Relaxed structures from a DFT study of these cases:
- a 2-atom In cluster on monolayer MoS2
- a single In adatom on monolayer MoS2
- a 3-atom In cluster on monolayer MoS2
- a 4-atom In cluster on monolayer MoS2
- a 5-atom In cluster on monolayer MoS2
- a 6-atom In cluster on monolayer MoS2

They can include metastable forms and reference structures, such as a clean host or a free molecule. Learned potentials proposed many of the starting structures, and made any amorphous part.

A slab (In4Mo16S32), relaxed in rev-vdW-DF2:
52
Lattice="12.6803 0 0 6.3402 10.9815 0 0 0 21.5842" pbc="T T F"
S 1.596 0.918 1.967
S 4.753 0.916 1.983
S 7.926 0.907 1.986
S 11.098 0.909 1.969
S 3.173 3.668 1.989
S 6.33 3.667 1.981
S 9.507 3.66 1.99
S 12.69 3.669 1.975
S 4.754 6.404 1.993
S 7.924 6.407 1.992
S 11.091 6.405 1.987
S 14.267 6.412 1.996
S 6.347 9.136 1.965
S 12.678 9.142 1.965
S 15.845 9.142 1.987
S 9.507 9.15 1.988
Mo 7.899 2.748 3.545
Mo 11.12 2.742 3.537
Mo 14.262 2.745 3.544
Mo 4.762 8.247 3.545
Mo 11.102 8.237 3.549
Mo 6.355 10.965 3.524
Mo 12.673 10.955 3.541
Mo 15.86 10.968 3.548
Mo 3.167 0.002 3.551
Mo 4.759 2.749 3.557
Mo 6.342 5.488 3.562
Mo 9.509 5.5 3.559
Mo 12.677 5.493 3.558
Mo 15.851 5.494 3.562
Mo 7.919 8.238 3.56
Mo 14.249 8.253 3.561
S 1.574 0.909 5.118
S 4.759 0.906 5.119
S 7.934 0.906 5.128
S 11.102 0.911 5.113
S 9.512 3.643 5.094
S 3.166 3.655 5.124
S 6.337 3.66 5.136
S 12.683 3.66 5.126
S 4.757 6.418 5.121
S 7.923 6.41 5.131
S 11.096 6.412 5.128
S 14.261 6.414 5.126
S 6.335 9.17 5.132
S 9.511 9.155 5.124
S 12.681 9.159 5.134
S 15.849 9.169 5.163
In 12.182 0.203 7.698
In 9.524 2.378 7.667
In 14.223 10.462 7.653
In 9.862 0.704 9.927

A slab (In5Mo16S32, net moment 1 μB), relaxed in r2SCAN+rVV10:
53
Lattice="12.6896 0 0 6.3448 10.9895 0 0 0 21.6" pbc="T T F"
S 1.586 0.912 2.01
S 4.748 0.911 1.999
S 7.932 0.904 1.983
S 11.117 0.91 1.993
S 3.155 3.669 1.99
S 6.336 3.666 1.963
S 9.531 3.673 1.969
S 12.696 3.667 2.005
S 4.748 6.414 1.997
S 7.935 6.419 2.009
S 11.114 6.42 2.007
S 14.278 6.417 2.014
S 15.866 9.146 2.002
S 6.347 9.155 2.012
S 9.513 9.153 2.005
S 12.686 9.152 2.013
Mo 11.097 2.743 3.54
Mo 4.74 2.765 3.535
Mo 7.94 2.757 3.507
Mo 6.33 5.481 3.539
Mo 9.536 5.484 3.55
Mo 15.873 10.983 3.544
Mo 6.347 0.005 3.55
Mo 1.589 2.746 3.562
Mo 3.174 5.487 3.562
Mo 12.691 5.497 3.565
Mo 4.762 8.241 3.563
Mo 11.09 8.246 3.571
Mo 14.28 8.248 3.57
Mo 7.932 8.256 3.568
Mo 6.346 10.987 3.566
Mo 9.51 10.973 3.56
S 1.589 0.912 5.121
S 4.754 0.934 5.112
S 7.931 0.946 5.082
S 11.098 0.92 5.115
S 9.502 3.649 5.1
S 3.173 3.663 5.126
S 6.363 3.66 5.087
S 12.679 3.656 5.112
S 4.764 6.403 5.112
S 7.93 6.383 5.115
S 11.104 6.407 5.124
S 14.282 6.407 5.121
S 6.342 9.159 5.124
S 9.516 9.163 5.137
S 12.69 9.173 5.127
S 15.871 9.166 5.118
In 11.615 10.487 7.678
In 7.909 1.16 7.826
In 5.777 3.278 7.772
In 7.982 5.219 7.775
In 10.128 3.139 7.864

A slab (In5Mo16S32, net moment 1 μB), relaxed in r2SCAN+rVV10:
53
Lattice="12.6896 0 0 6.3448 10.9895 0 0 0 21.6" pbc="T T F"
S 1.582 0.897 1.996
S 4.761 0.88 1.972
S 7.931 0.917 2.015
S 11.097 0.923 2.025
S 3.172 3.643 1.959
S 6.349 3.668 1.995
S 9.519 3.666 2.016
S 12.675 3.663 2.009
S 4.772 6.43 1.979
S 7.958 6.426 1.99
S 11.096 6.415 2.008
S 14.259 6.418 1.974
S 6.352 9.163 2.008
S 9.518 9.155 2.018
S 12.682 9.161 2.004
S 15.864 9.18 1.998
Mo 1.591 2.728 3.534
Mo 4.747 2.692 3.517
Mo 3.167 5.487 3.497
Mo 6.38 5.53 3.535
Mo 14.278 8.248 3.54
Mo 17.443 8.258 3.55
Mo 3.177 0.002 3.563
Mo 6.335 0.002 3.564
Mo 9.51 0.003 3.575
Mo 7.935 2.747 3.563
Mo 11.093 2.752 3.58
Mo 9.513 5.498 3.572
Mo 12.683 5.51 3.552
Mo 7.931 8.238 3.57
Mo 11.105 8.236 3.57
Mo 6.345 10.988 3.569
S 1.588 0.922 5.119
S 4.757 0.921 5.134
S 7.92 0.925 5.133
S 11.103 0.916 5.131
S 3.183 3.662 5.062
S 6.322 3.673 5.092
S 9.503 3.666 5.138
S 12.711 3.67 5.109
S 4.748 6.394 5.073
S 7.931 6.412 5.141
S 11.108 6.408 5.129
S 14.304 6.393 5.094
S 12.703 9.15 5.12
S 6.336 9.154 5.124
S 9.518 9.162 5.124
S 15.856 9.152 5.121
In 6.791 3.337 7.81
In 3.589 3.498 7.769
In 13.461 4.441 7.832
In 4.764 6.294 7.803
In 14.599 7.247 7.774

A slab (In5Mo16S32, net moment 1 μB), relaxed in r2SCAN+rVV10:
53
Lattice="12.6896 0 0 6.3448 10.9895 0 0 0 21.6" pbc="T T F"
S 1.591 0.914 1.985
S 4.756 0.916 1.998
S 7.927 0.918 1.987
S 11.102 0.909 1.998
S 3.179 3.666 2.002
S 6.345 3.664 2.009
S 9.508 3.663 1.997
S 12.7 3.666 1.987
S 4.76 6.41 2.009
S 7.929 6.413 2.004
S 11.102 6.415 1.986
S 14.284 6.412 1.997
S 6.345 9.152 2.001
S 9.515 9.157 2.002
S 12.688 9.156 1.997
S 15.863 9.156 2.003
Mo 6.341 -0.001 3.547
Mo 9.5 0.004 3.549
Mo 1.59 2.738 3.547
Mo 11.108 2.753 3.536
Mo 9.523 5.503 3.545
Mo 12.684 5.503 3.542
Mo 6.359 10.988 3.542
Mo 3.167 0.001 3.554
Mo 4.758 2.741 3.56
Mo 7.927 2.737 3.56
Mo 3.171 5.493 3.56
Mo 6.346 5.495 3.565
Mo 4.76 8.242 3.563
Mo 7.93 8.243 3.56
Mo 11.102 8.238 3.553
Mo 14.273 8.242 3.555
S 1.577 0.922 5.11
S 4.757 0.91 5.114
S 7.937 0.915 5.117
S 11.103 0.938 5.13
S 3.167 3.659 5.115
S 6.346 3.659 5.12
S 9.533 3.655 5.13
S 12.681 3.662 5.114
S 4.758 6.411 5.12
S 7.941 6.411 5.115
S 11.11 6.404 5.11
S 14.269 6.408 5.112
S 6.347 9.167 5.115
S 9.518 9.159 5.114
S 12.687 9.157 5.111
S 15.857 9.164 5.111
In 9.248 1.706 7.594
In 12.491 1.114 7.798
In 13.173 4.064 7.791
In 10.194 4.717 7.827
In 10.772 2.381 9.905

A slab (In5Mo16S32, net moment 1 μB), relaxed in r2SCAN+rVV10:
53
Lattice="12.6896 0 0 6.3448 10.9895 0 0 0 21.6" pbc="T T F"
S 1.6 0.919 1.975
S 4.766 0.92 1.994
S 7.927 0.92 2.002
S 11.089 0.922 1.981
S 3.182 3.669 1.996
S 6.347 3.665 2.011
S 9.515 3.666 2.006
S 12.684 3.668 1.997
S 4.763 6.412 2.007
S 7.934 6.409 2.01
S 11.108 6.408 2.01
S 14.273 6.406 2.008
S 6.345 9.145 1.995
S 9.521 9.149 1.986
S 12.689 9.158 2.003
S 15.859 9.152 1.991
Mo 12.685 0.009 3.514
Mo 1.589 2.751 3.535
Mo 9.526 10.976 3.536
Mo 15.858 10.979 3.546
Mo 4.756 2.745 3.559
Mo 7.933 2.75 3.566
Mo 11.094 2.743 3.555
Mo 3.174 5.497 3.559
Mo 6.347 5.497 3.566
Mo 9.519 5.495 3.565
Mo 12.687 5.492 3.566
Mo 7.944 8.243 3.556
Mo 11.101 8.244 3.557
Mo 14.276 8.242 3.556
Mo 17.434 8.246 3.557
Mo 12.686 10.987 3.556
S 1.576 0.91 5.093
S 4.745 0.907 5.114
S 7.934 0.909 5.113
S 11.114 0.904 5.113
S 12.693 3.647 5.114
S 3.167 3.662 5.108
S 6.342 3.661 5.12
S 9.523 3.66 5.124
S 4.758 6.418 5.118
S 7.935 6.417 5.118
S 11.105 6.415 5.122
S 14.28 6.413 5.117
S 6.347 9.188 5.109
S 9.513 9.173 5.119
S 12.69 9.157 5.115
S 15.86 9.161 5.119
In 10.267 0.248 7.741
In 8.524 10.967 7.676
In 12.312 2.389 7.903
In 5.916 9.007 7.922
In 0.436 0.321 9.921

A slab (In5Mo16S32, net moment 1 μB), relaxed in r2SCAN+rVV10:
53
Lattice="12.6896 0 0 6.3448 10.9895 0 0 0 21.6" pbc="T T F"
S 11.096 6.421 1.94
S 1.589 0.907 1.997
S 4.756 0.92 2.005
S 7.926 0.922 2.012
S 11.102 0.904 1.994
S 3.186 3.66 1.994
S 6.339 3.663 2.005
S 9.515 3.662 1.997
S 12.691 3.658 1.982
S 4.762 6.407 2.01
S 7.923 6.413 2.005
S 14.287 6.418 1.994
S 6.341 9.155 2.005
S 9.514 9.157 2.001
S 12.697 9.168 1.99
S 15.865 9.158 2.007
Mo 1.602 2.742 3.539
Mo 11.107 2.731 3.543
Mo 9.547 5.517 3.534
Mo 12.663 5.516 3.515
Mo 11.119 8.224 3.536
Mo 3.173 0.005 3.558
Mo 6.336 -0.001 3.562
Mo 9.518 0.001 3.564
Mo 12.688 0.001 3.56
Mo 4.759 2.747 3.565
Mo 7.919 2.757 3.562
Mo 3.174 5.48 3.557
Mo 6.339 5.483 3.567
Mo 4.758 8.239 3.567
Mo 7.925 8.246 3.56
Mo 14.27 8.252 3.556
S 1.586 0.926 5.117
S 4.755 0.917 5.123
S 7.926 0.919 5.118
S 11.105 0.92 5.117
S 3.165 3.657 5.12
S 6.338 3.66 5.133
S 9.539 3.675 5.102
S 12.681 3.679 5.098
S 4.752 6.404 5.124
S 7.949 6.41 5.13
S 11.114 6.41 5.107
S 14.251 6.397 5.103
S 9.533 9.143 5.118
S 6.345 9.16 5.123
S 12.686 9.151 5.121
S 15.856 9.156 5.121
In 8.462 7.858 7.625
In 13.358 3.458 7.791
In 10.462 4.119 7.794
In 11.389 6.929 7.837
In 14.31 6.335 7.912

A slab (In5Mo16S32, net moment 1 μB), relaxed in r2SCAN+rVV10:
53
Lattice="12.6896 0 0 6.3448 10.9895 0 0 0 21.6" pbc="T T F"
S 1.583 0.897 1.997
S 4.76 0.881 1.979
S 7.932 0.915 2.011
S 11.099 0.922 2.026
S 3.168 3.645 1.968
S 6.348 3.666 1.996
S 9.52 3.664 2.015
S 12.674 3.662 2.01
S 4.771 6.427 1.979
S 7.959 6.425 1.988
S 11.096 6.416 2.007
S 14.258 6.421 1.972
S 6.352 9.163 2.008
S 9.516 9.154 2.015
S 12.681 9.162 2.002
S 15.863 9.176 2
Mo 1.589 2.727 3.537
Mo 4.747 2.698 3.52
Mo 6.383 5.53 3.534
Mo 15.851 5.497 3.5
Mo 14.275 8.248 3.541
Mo 17.448 8.254 3.55
Mo 3.177 0.002 3.564
Mo 6.34 0.001 3.564
Mo 9.512 0.004 3.576
Mo 7.937 2.745 3.562
Mo 11.093 2.752 3.582
Mo 9.514 5.496 3.571
Mo 12.689 5.512 3.552
Mo 7.93 8.236 3.57
Mo 11.104 8.242 3.568
Mo 6.348 10.988 3.571
S 1.589 0.92 5.119
S 4.759 0.92 5.129
S 7.921 0.923 5.13
S 11.104 0.913 5.131
S 3.179 3.665 5.061
S 6.322 3.67 5.087
S 9.503 3.666 5.136
S 12.712 3.671 5.114
S 4.745 6.395 5.071
S 7.929 6.41 5.141
S 11.108 6.41 5.122
S 14.301 6.399 5.095
S 15.856 9.146 5.122
S 6.338 9.153 5.123
S 9.518 9.161 5.125
S 12.699 9.154 5.117
In 6.794 3.395 7.838
In 3.582 3.522 7.757
In 13.47 4.463 7.835
In 4.787 6.292 7.797
In 14.637 7.25 7.813

A slab (In5Mo16S32, net moment 1 μB), relaxed in r2SCAN+rVV10:
53
Lattice="12.6896 0 0 6.3448 10.9895 0 0 0 21.6" pbc="T T F"
S 1.59 0.916 2.009
S 4.753 0.919 2.001
S 7.92 0.925 1.98
S 11.114 0.922 1.997
S 3.171 3.66 2.009
S 6.339 3.666 2
S 9.519 3.672 1.99
S 12.691 3.661 2.004
S 4.761 6.402 1.993
S 7.932 6.412 2.003
S 11.104 6.413 2.008
S 14.274 6.399 1.996
S 15.867 9.148 1.974
S 6.357 9.16 1.987
S 9.52 9.157 2.008
S 12.683 9.158 1.998
Mo 7.938 2.756 3.545
Mo 4.775 8.24 3.535
Mo 14.277 8.234 3.535
Mo 15.853 10.988 3.518
Mo 6.341 0.009 3.55
Mo 1.584 2.745 3.566
Mo 4.759 2.744 3.564
Mo 11.093 2.759 3.553
Mo 6.346 5.499 3.557
Mo 9.518 5.493 3.559
Mo 12.688 5.491 3.561
Mo 15.862 5.497 3.559
Mo 7.929 8.242 3.559
Mo 11.102 8.242 3.566
Mo 6.349 10.977 3.556
Mo 9.52 10.987 3.565
S 1.583 0.91 5.12
S 4.765 0.914 5.124
S 7.94 0.914 5.112
S 11.079 0.902 5.112
S 3.173 3.667 5.121
S 6.353 3.663 5.115
S 9.514 3.661 5.119
S 12.681 3.658 5.12
S 4.76 6.426 5.114
S 7.932 6.411 5.119
S 11.104 6.407 5.12
S 14.275 6.415 5.111
S 6.331 9.155 5.118
S 9.514 9.156 5.123
S 12.705 9.165 5.107
S 15.864 9.167 5.099
In 17.037 9.174 7.642
In 7.87 1.852 7.752
In 10.852 1.463 7.888
In 13.663 9.921 7.912
In 15.835 10.456 9.895

A slab (In5Mo16S32, net moment 1 μB), relaxed in r2SCAN+rVV10:
53
Lattice="12.6896 0 0 6.3448 10.9895 0 0 0 21.6" pbc="T T F"
S 1.585 0.914 2.003
S 4.76 0.914 2.006
S 7.929 0.915 2.006
S 11.103 0.913 2.006
S 3.181 3.658 1.986
S 6.346 3.662 2.002
S 9.514 3.652 1.987
S 12.69 3.652 1.996
S 4.765 6.415 2.001
S 7.923 6.414 1.995
S 11.093 6.412 1.978
S 14.288 6.415 1.984
S 6.344 9.16 2.01
S 9.509 9.165 1.997
S 12.693 9.163 1.997
S 15.867 9.159 2.001
Mo 1.604 2.751 3.549
Mo 3.178 5.481 3.545
Mo 9.508 5.483 3.537
Mo 12.69 5.501 3.521
Mo 11.097 8.246 3.537
Mo 3.17 0.003 3.561
Mo 6.345 0.001 3.563
Mo 12.689 0.003 3.565
Mo 4.757 2.748 3.557
Mo 7.931 2.748 3.557
Mo 11.092 2.749 3.554
Mo 6.347 5.491 3.558
Mo 7.933 8.242 3.561
Mo 14.283 8.243 3.552
Mo 17.445 8.244 3.564
Mo 15.859 10.988 3.562
S 1.587 0.928 5.119
S 4.756 0.917 5.118
S 7.931 0.918 5.12
S 11.099 0.92 5.118
S 3.171 3.666 5.117
S 6.344 3.661 5.119
S 9.521 3.675 5.117
S 12.691 3.688 5.113
S 4.753 6.403 5.115
S 7.944 6.401 5.117
S 11.109 6.406 5.107
S 14.268 6.401 5.111
S 12.688 9.144 5.108
S 6.347 9.157 5.121
S 9.522 9.159 5.113
S 15.857 9.155 5.123
In 10.466 5.307 7.609
In 15.106 6.062 7.74
In 13.402 3.569 7.856
In 12.711 7.796 7.981
In 12.176 5.476 9.888

A slab (In5Mo16S32, net moment 0.4 μB), relaxed in PBEsol:
53
Lattice="12.5632 0 0 6.2816 10.8801 0 0 0 21.3849" pbc="T T F"
S 12.56 3.617 1.94
S 10.983 6.354 1.899
S 14.149 6.357 1.948
S 12.57 9.077 1.947
S 1.571 0.899 1.963
S 4.709 0.911 1.968
S 7.847 0.911 1.973
S 10.995 0.896 1.963
S 3.152 3.623 1.952
S 6.274 3.627 1.967
S 9.418 3.622 1.96
S 4.718 6.348 1.971
S 7.845 6.349 1.969
S 6.279 9.066 1.971
S 9.418 9.068 1.964
S 15.711 9.069 1.97
Mo -0.001 0 3.532
Mo 3.143 0.004 3.525
Mo 9.422 0.003 3.531
Mo 1.578 2.725 3.504
Mo 4.708 2.721 3.529
Mo 7.838 2.728 3.526
Mo 10.997 2.709 3.513
Mo 3.143 5.426 3.516
Mo 6.276 5.427 3.532
Mo 9.452 5.457 3.499
Mo 12.543 5.454 3.47
Mo 11.009 8.141 3.495
Mo 4.713 8.158 3.535
Mo 7.848 8.163 3.527
Mo 14.126 8.17 3.517
Mo 12.556 10.876 3.526
S 1.571 0.924 5.085
S 4.711 0.909 5.089
S 7.845 0.908 5.087
S 10.993 0.914 5.089
S 3.128 3.626 5.089
S 6.271 3.622 5.098
S 9.442 3.639 5.075
S 12.553 3.658 5.068
S 4.701 6.338 5.091
S 7.873 6.343 5.096
S 11.014 6.34 5.066
S 14.105 6.332 5.068
S 12.557 9.05 5.089
S 6.288 9.065 5.099
S 9.444 9.051 5.083
S 15.695 9.064 5.088
In 8.46 7.786 7.528
In 13.466 3.534 7.702
In 10.572 4.152 7.658
In 14.37 6.427 7.812
In 11.434 6.962 7.753

A slab (In5Mo16S32, net moment 0.2 μB), relaxed in rev-vdW-DF2:
53
Lattice="12.6803 0 0 6.3402 10.9815 0 0 0 21.5842" pbc="T T F"
S 11.087 6.415 1.932
S 1.588 0.912 1.983
S 4.756 0.919 1.991
S 7.919 0.92 1.996
S 11.093 0.91 1.983
S 3.18 3.654 1.977
S 6.334 3.66 1.988
S 9.509 3.659 1.985
S 12.68 3.651 1.969
S 4.761 6.404 1.991
S 7.919 6.408 1.989
S 14.279 6.417 1.977
S 6.337 9.148 1.987
S 9.509 9.148 1.985
S 12.686 9.16 1.977
S 15.851 9.153 1.993
Mo 1.595 2.747 3.541
Mo 11.1 2.733 3.549
Mo 3.173 5.476 3.549
Mo 9.536 5.51 3.536
Mo 12.66 5.504 3.511
Mo 11.11 8.219 3.537
Mo 3.172 0.002 3.552
Mo 9.51 0.004 3.562
Mo 12.678 0 3.554
Mo 4.754 2.746 3.561
Mo 7.911 2.753 3.558
Mo 6.335 5.478 3.562
Mo 4.755 8.233 3.562
Mo 7.92 8.24 3.555
Mo 14.257 8.247 3.556
Mo 12.674 10.979 3.561
S 1.585 0.922 5.124
S 4.751 0.915 5.131
S 7.92 0.919 5.13
S 11.099 0.918 5.128
S 3.164 3.659 5.13
S 6.333 3.657 5.141
S 9.526 3.673 5.117
S 12.672 3.686 5.112
S 4.749 6.399 5.13
S 7.941 6.405 5.135
S 11.113 6.398 5.115
S 14.242 6.39 5.111
S 9.525 9.139 5.124
S 12.675 9.141 5.136
S 6.341 9.154 5.131
S 15.846 9.151 5.13
In 8.44 7.886 7.682
In 13.53 3.462 7.846
In 10.567 4.139 7.825
In 14.48 6.429 7.948
In 11.483 7.006 7.893

A slab (In5Mo16S32, net moment 1 μB), relaxed in PBEsol:
53
Lattice="12.5632 0 0 6.2816 10.8801 0 0 0 21.3849" pbc="T T F"
S 7.842 0.914 1.943
S 9.423 3.637 1.943
S 6.29 9.069 1.95
S 15.707 9.057 1.942
S 1.574 0.906 1.971
S 4.707 0.91 1.965
S 11.004 0.91 1.956
S 3.141 3.623 1.972
S 6.273 3.629 1.961
S 12.567 3.624 1.961
S 4.713 6.341 1.96
S 7.852 6.348 1.965
S 10.993 6.35 1.966
S 14.133 6.337 1.958
S 9.424 9.066 1.967
S 12.557 9.068 1.959
Mo 6.28 0.006 3.517
Mo 9.417 -0.001 3.487
Mo 1.568 2.717 3.529
Mo 4.713 2.716 3.53
Mo 7.861 2.729 3.505
Mo 10.98 2.731 3.509
Mo 6.282 5.442 3.523
Mo 9.423 5.437 3.52
Mo 12.562 5.436 3.522
Mo 15.704 5.442 3.525
Mo 4.723 8.162 3.506
Mo 7.851 8.162 3.521
Mo 10.991 8.161 3.527
Mo 14.133 8.155 3.503
Mo 6.285 10.868 3.522
Mo 9.425 10.875 3.529
S 1.568 0.902 5.088
S 4.72 0.903 5.093
S 7.869 0.904 5.081
S 10.966 0.895 5.085
S 3.14 3.629 5.088
S 6.294 3.623 5.084
S 9.42 3.62 5.085
S 12.55 3.621 5.084
S 7.854 6.347 5.084
S 10.993 6.342 5.082
S 4.712 6.361 5.082
S 14.13 6.351 5.076
S 6.266 9.067 5.086
S 9.42 9.063 5.088
S 12.58 9.073 5.079
S 15.704 9.086 5.08
In 17.096 9.447 7.558
In 7.814 1.961 7.653
In 13.747 9.873 7.734
In 10.846 1.718 7.752
In 15.726 10.558 9.812

A slab (In5Mo16S32, net moment 1 μB), relaxed in rev-vdW-DF2:
53
Lattice="12.6803 0 0 6.3402 10.9815 0 0 0 21.5842" pbc="T T F"
S 1.588 0.917 1.993
S 4.751 0.919 1.985
S 7.915 0.925 1.966
S 11.105 0.921 1.983
S 3.169 3.658 1.994
S 6.334 3.663 1.985
S 9.512 3.67 1.973
S 12.682 3.658 1.99
S 4.756 6.4 1.979
S 7.927 6.406 1.988
S 11.096 6.407 1.992
S 14.264 6.396 1.982
S 15.855 9.142 1.96
S 6.35 9.152 1.971
S 9.511 9.15 1.991
S 12.674 9.152 1.982
Mo 6.336 0.007 3.548
Mo 7.934 2.754 3.542
Mo 4.768 8.236 3.535
Mo 14.267 8.232 3.535
Mo 15.843 10.979 3.518
Mo 1.584 2.743 3.563
Mo 4.755 2.741 3.561
Mo 11.083 2.755 3.551
Mo 3.17 5.493 3.557
Mo 6.341 5.495 3.554
Mo 9.511 5.488 3.557
Mo 12.679 5.488 3.558
Mo 7.924 8.236 3.554
Mo 11.093 8.237 3.56
Mo 6.344 10.97 3.552
Mo 9.513 10.979 3.56
S 1.584 0.91 5.128
S 4.762 0.912 5.134
S 7.936 0.91 5.12
S 11.072 0.898 5.126
S 3.171 3.664 5.131
S 6.348 3.66 5.124
S 9.508 3.657 5.131
S 12.671 3.657 5.129
S 4.756 6.422 5.125
S 7.926 6.405 5.129
S 11.097 6.404 5.13
S 14.264 6.412 5.121
S 6.329 9.149 5.127
S 9.507 9.15 5.131
S 12.693 9.156 5.117
S 15.85 9.163 5.114
In 7.917 2.015 7.748
In 17.158 9.22 7.671
In 10.969 1.603 7.915
In 13.703 10.011 7.935
In 15.926 10.536 9.956

A slab (In6Mo16S32), relaxed in r2SCAN+rVV10:
54
Lattice="12.6896 0 0 6.3448 10.9895 0 0 0 21.6" pbc="T T F"
S 12.713 9.146 1.947
S 1.573 0.926 2.02
S 4.734 0.933 1.976
S 7.957 0.934 1.978
S 11.12 0.922 2.016
S 12.693 3.647 2.015
S 3.16 3.666 2.018
S 6.35 3.673 2.005
S 9.529 3.658 2.013
S 4.758 6.41 2.026
S 7.923 6.401 2.002
S 11.101 6.382 1.979
S 14.289 6.398 1.995
S 6.33 9.167 2.012
S 9.489 9.171 1.975
S 15.881 9.158 1.993
Mo 6.344 0.006 3.484
Mo 12.698 5.489 3.547
Mo 7.92 8.238 3.547
Mo 11.097 8.241 3.484
Mo 14.285 8.237 3.534
Mo 15.87 10.984 3.548
Mo 3.166 0.003 3.552
Mo 11.104 2.748 3.581
Mo 14.271 2.749 3.587
Mo 4.759 2.754 3.55
Mo 7.932 2.751 3.561
Mo 6.346 5.494 3.573
Mo 9.513 5.492 3.56
Mo 15.855 5.494 3.577
Mo 17.444 8.245 3.576
Mo 6.343 10.987 3.584
S 12.663 9.177 5.043
S 1.602 0.907 5.135
S 4.8 0.898 5.098
S 7.9 0.893 5.094
S 11.086 0.909 5.134
S 3.188 3.655 5.133
S 6.344 3.65 5.123
S 9.511 3.668 5.132
S 12.684 3.686 5.138
S 4.757 6.412 5.129
S 7.942 6.422 5.123
S 14.258 6.427 5.122
S 11.108 6.45 5.092
S 6.357 9.148 5.131
S 9.549 9.127 5.096
S 15.841 9.165 5.123
In 5.533 1.854 7.725
In 9.1 8.005 7.728
In 12.48 9.281 7.721
In 9.667 10.896 7.751
In 8.295 0.452 7.877
In 11.706 6.327 7.864

A slab (In6Mo16S32), relaxed in r2SCAN+rVV10:
54
Lattice="12.6896 0 0 6.3448 10.9895 0 0 0 21.6" pbc="T T F"
S 1.584 0.912 2.008
S 4.752 0.919 1.994
S 7.938 0.921 1.998
S 11.104 0.913 2.006
S 3.174 3.659 1.995
S 6.349 3.666 1.999
S 9.517 3.663 2.001
S 12.686 3.665 2.005
S 4.764 6.415 1.998
S 7.93 6.414 2
S 11.104 6.413 1.999
S 14.27 6.394 1.987
S 6.345 9.159 2.01
S 9.518 9.156 2.008
S 12.666 9.157 1.985
S 15.878 9.166 1.991
Mo 6.344 -0.001 3.53
Mo 3.181 5.487 3.543
Mo 14.268 8.246 3.515
Mo 3.173 -0.001 3.561
Mo 1.587 2.747 3.557
Mo 4.759 2.75 3.554
Mo 11.098 2.748 3.558
Mo 7.932 2.756 3.558
Mo 6.347 5.495 3.556
Mo 9.516 5.498 3.552
Mo 12.678 5.497 3.562
Mo 4.763 8.239 3.563
Mo 7.932 8.238 3.56
Mo 11.1 8.232 3.565
Mo 15.864 10.988 3.561
Mo 19.032 10.988 3.566
S 1.587 0.92 5.118
S 4.765 0.916 5.104
S 7.925 0.912 5.103
S 11.1 0.916 5.123
S 3.172 3.662 5.112
S 6.34 3.667 5.113
S 9.52 3.671 5.116
S 12.689 3.659 5.116
S 4.76 6.402 5.115
S 7.933 6.409 5.118
S 11.101 6.411 5.125
S 14.285 6.428 5.079
S 15.851 9.15 5.111
S 6.347 9.156 5.124
S 9.519 9.158 5.122
S 12.711 9.157 5.115
In 11.943 8.907 7.85
In 8.113 0.312 7.929
In 13.917 6.8 7.92
In 16.446 9.203 7.9
In 13.136 10.175 10.236
In 15.167 7.958 10.254

A slab (In6Mo16S32), relaxed in r2SCAN+rVV10:
54
Lattice="12.6896 0 0 6.3448 10.9895 0 0 0 21.6" pbc="T T F"
S 1.575 0.922 2.016
S 4.734 0.933 1.978
S 7.954 0.932 1.983
S 11.116 0.922 2.013
S 12.691 3.648 2.013
S 3.158 3.671 2.007
S 6.351 3.672 2.001
S 9.526 3.658 2.016
S 4.759 6.411 2.016
S 7.927 6.401 2.001
S 11.1 6.382 1.982
S 14.283 6.397 1.991
S 12.709 9.146 1.952
S 6.334 9.166 2.008
S 9.492 9.171 1.978
S 15.877 9.157 1.993
Mo 6.343 0.008 3.492
Mo 4.757 2.758 3.547
Mo 7.923 8.238 3.548
Mo 11.096 8.239 3.492
Mo 14.286 8.236 3.535
Mo -0.001 -0.001 3.58
Mo 3.169 0.003 3.554
Mo 1.588 2.749 3.579
Mo 11.105 2.747 3.58
Mo 7.931 2.75 3.564
Mo 6.347 5.494 3.568
Mo 9.516 5.493 3.564
Mo 12.7 5.488 3.55
Mo 15.859 5.497 3.569
Mo 17.446 8.246 3.57
Mo 15.872 10.985 3.55
S 12.664 9.172 5.043
S 1.598 0.908 5.133
S 4.798 0.908 5.102
S 7.901 0.893 5.101
S 11.09 0.908 5.138
S 3.182 3.662 5.129
S 6.34 3.653 5.124
S 9.511 3.666 5.134
S 12.69 3.678 5.137
S 4.756 6.413 5.127
S 7.937 6.419 5.124
S 11.109 6.446 5.101
S 14.264 6.421 5.123
S 9.545 9.129 5.102
S 6.353 9.15 5.129
S 15.846 9.162 5.123
In 5.553 1.872 7.741
In 9.093 7.98 7.743
In 12.499 9.269 7.715
In 9.711 10.872 7.771
In 8.305 0.459 7.871
In 11.7 6.314 7.866

A slab (In6Mo16S32), relaxed in r2SCAN+rVV10:
54
Lattice="12.6896 0 0 6.3448 10.9895 0 0 0 21.6" pbc="T T F"
S 7.922 0.911 1.938
S 1.585 0.913 2.019
S 4.726 0.923 1.976
S 11.126 0.912 1.986
S 3.164 3.668 2.014
S 6.323 3.681 1.99
S 9.531 3.686 1.979
S 12.711 3.676 1.997
S 4.756 6.413 2.016
S 7.93 6.422 2.016
S 11.106 6.411 2.009
S 14.28 6.392 2.008
S 12.684 9.139 1.99
S 15.87 9.137 1.985
S 6.358 9.15 2.014
S 9.511 9.156 2.022
Mo 6.322 0.018 3.508
Mo 7.928 2.738 3.494
Mo 11.123 2.759 3.532
Mo 14.287 8.225 3.545
Mo 15.849 10.988 3.505
Mo 3.177 0.004 3.572
Mo 4.751 2.735 3.554
Mo 14.273 2.749 3.573
Mo 3.173 5.494 3.576
Mo 6.346 5.504 3.568
Mo 9.519 5.505 3.564
Mo 12.688 5.496 3.571
Mo 4.77 8.248 3.568
Mo 7.932 8.241 3.586
Mo 11.1 8.233 3.567
Mo 6.347 10.974 3.57
S 7.923 0.924 5.048
S 1.584 0.912 5.131
S 4.778 0.915 5.12
S 11.069 0.927 5.084
S 6.377 3.64 5.102
S 9.509 3.637 5.091
S 3.18 3.656 5.13
S 12.678 3.659 5.126
S 4.763 6.415 5.135
S 7.933 6.397 5.14
S 11.102 6.412 5.138
S 14.276 6.418 5.131
S 6.338 9.16 5.147
S 9.529 9.159 5.137
S 12.706 9.182 5.091
S 15.844 9.185 5.101
In 7.303 0.902 7.687
In 10.455 1.049 7.783
In 9.402 3.845 7.848
In 6.321 3.822 7.927
In 12.837 8.88 7.901
In 15.937 9.187 7.946
